Relaxed crystal structures

KMg4As3 (P4/mmm), relaxed in r2SCAN+rVV10:
{"group": "P4/mmm", "cell": {"a": 4.419, "c": 10.259}, "sites": [["K", "1a", 0, 0, 0], ["Mg", "4i", 0, 0.5, 0.3358], ["As", "1b", 0, 0, 0.5], ["As", "2h", 0.5, 0.5, 0.2025]]}

Mg5As2Te2 (P-3m1), relaxed in r2SCAN+rVV10:
{"group": "P-3m1", "cell": {"a": 4.224, "c": 13.537}, "sites": [["Mg", "1a", 0, 0, 0], ["Mg", "2c", 0, 0, 0.2525], ["Mg", "2d", "1/3", "2/3", 0.57], ["As", "2d", "1/3", "2/3", 0.3665], ["Te", "2d", "1/3", "2/3", 0.8745]]}

Mg4As2Te (R-3m), relaxed in r2SCAN+rVV10:
{"group": "R-3m", "cell": {"a": 4.233, "c": 30.387}, "sites": [["Te", "3a", 0, 0, 0], ["Mg", "6c", 0, 0, 0.3897], ["Mg", "6c", 0, 0, 0.1355], ["As", "6c", 0, 0, 0.226]]}

CaMg5As4 (P-3m1), relaxed in r2SCAN+rVV10:
{"group": "P-3m1", "cell": {"a": 4.293, "c": 13.798}, "sites": [["Ca", "1a", 0, 0, 0], ["Mg", "1b", 0, 0, 0.5], ["Mg", "2d", "1/3", "2/3", 0.3272], ["Mg", "2d", "1/3", "2/3", 0.8107], ["As", "2d", "1/3", "2/3", 0.1292], ["As", "2d", "1/3", "2/3", 0.6126]]}

Mg5ZnAs4 (P3m1), relaxed in r2SCAN+rVV10:
{"group": "P3m1", "cell": {"a": 4.193, "c": 13.404}, "sites": [["Mg", "1a", 0, 0, 0], ["Mg", "1a", 0, 0, 0.4962], ["Zn", "1b", "1/3", "2/3", 0.3123], ["Mg", "1c", "2/3", "1/3", 0.1808], ["Mg", "1b", "1/3", "2/3", 0.8182], ["Mg", "1c", "2/3", "1/3", 0.6766], ["As", "1b", "1/3", "2/3", 0.1144], ["As", "1c", "2/3", "1/3", 0.3775], ["As", "1b", "1/3", "2/3", 0.6118], ["As", "1c", "2/3", "1/3", 0.8825]]}

Mg5CdAs4 (P3m1), relaxed in r2SCAN+rVV10:
{"group": "P3m1", "cell": {"a": 4.257, "c": 13.532}, "sites": [["Mg", "1a", 0, 0, 0], ["Mg", "1a", 0, 0, 0.5049], ["Cd", "1b", "1/3", "2/3", 0.3171], ["Mg", "1c", "2/3", "1/3", 0.1823], ["Mg", "1b", "1/3", "2/3", 0.8224], ["Mg", "1c", "2/3", "1/3", 0.6816], ["As", "1b", "1/3", "2/3", 0.1121], ["As", "1c", "2/3", "1/3", 0.3918], ["As", "1b", "1/3", "2/3", 0.6198], ["As", "1c", "2/3", "1/3", 0.885]]}

Mg5ZnAs4 (Pm), relaxed in r2SCAN+rVV10:
{"group": "Pm", "cell": {"a": 7.298, "b": 4.177, "c": 6.705, "beta": 89.55}, "sites": [["Mg", "1a", 0, 0, 0], ["Mg", "1b", 0.4926, 0.5, -0.0189], ["Zn", "1a", 0.326, 0, 0.6139], ["Mg", "1b", 0.83, 0.5, 0.634], ["Mg", "1a", 0.6574, 0, 0.3486], ["Mg", "1b", 0.166, 0.5, 0.3539], ["As", "1a", 0.3287, 0, 0.2169], ["As", "1b", 0.8324, 0.5, 0.2209], ["As", "1a", 0.6479, 0, 0.7515], ["As", "1b", 0.1699, 0.5, 0.7515]]}

Mg5ZnAs4 (C2), relaxed in r2SCAN+rVV10:
{"group": "C2", "cell": {"a": 11.787, "b": 6.694, "c": 6.635, "beta": 124.24}, "sites": [["Mg", "2a", 0, 0, 0], ["Mg", "4c", 0.1355, 0.4062, 0.2841], ["Mg", "4c", 0.1376, 0.6434, 0.7812], ["Zn", "2b", 0, 0.0455, 0.5], ["As", "4c", 0.118, 0.2673, 0.8691], ["As", "4c", 0.1197, 0.7797, 0.386]]}
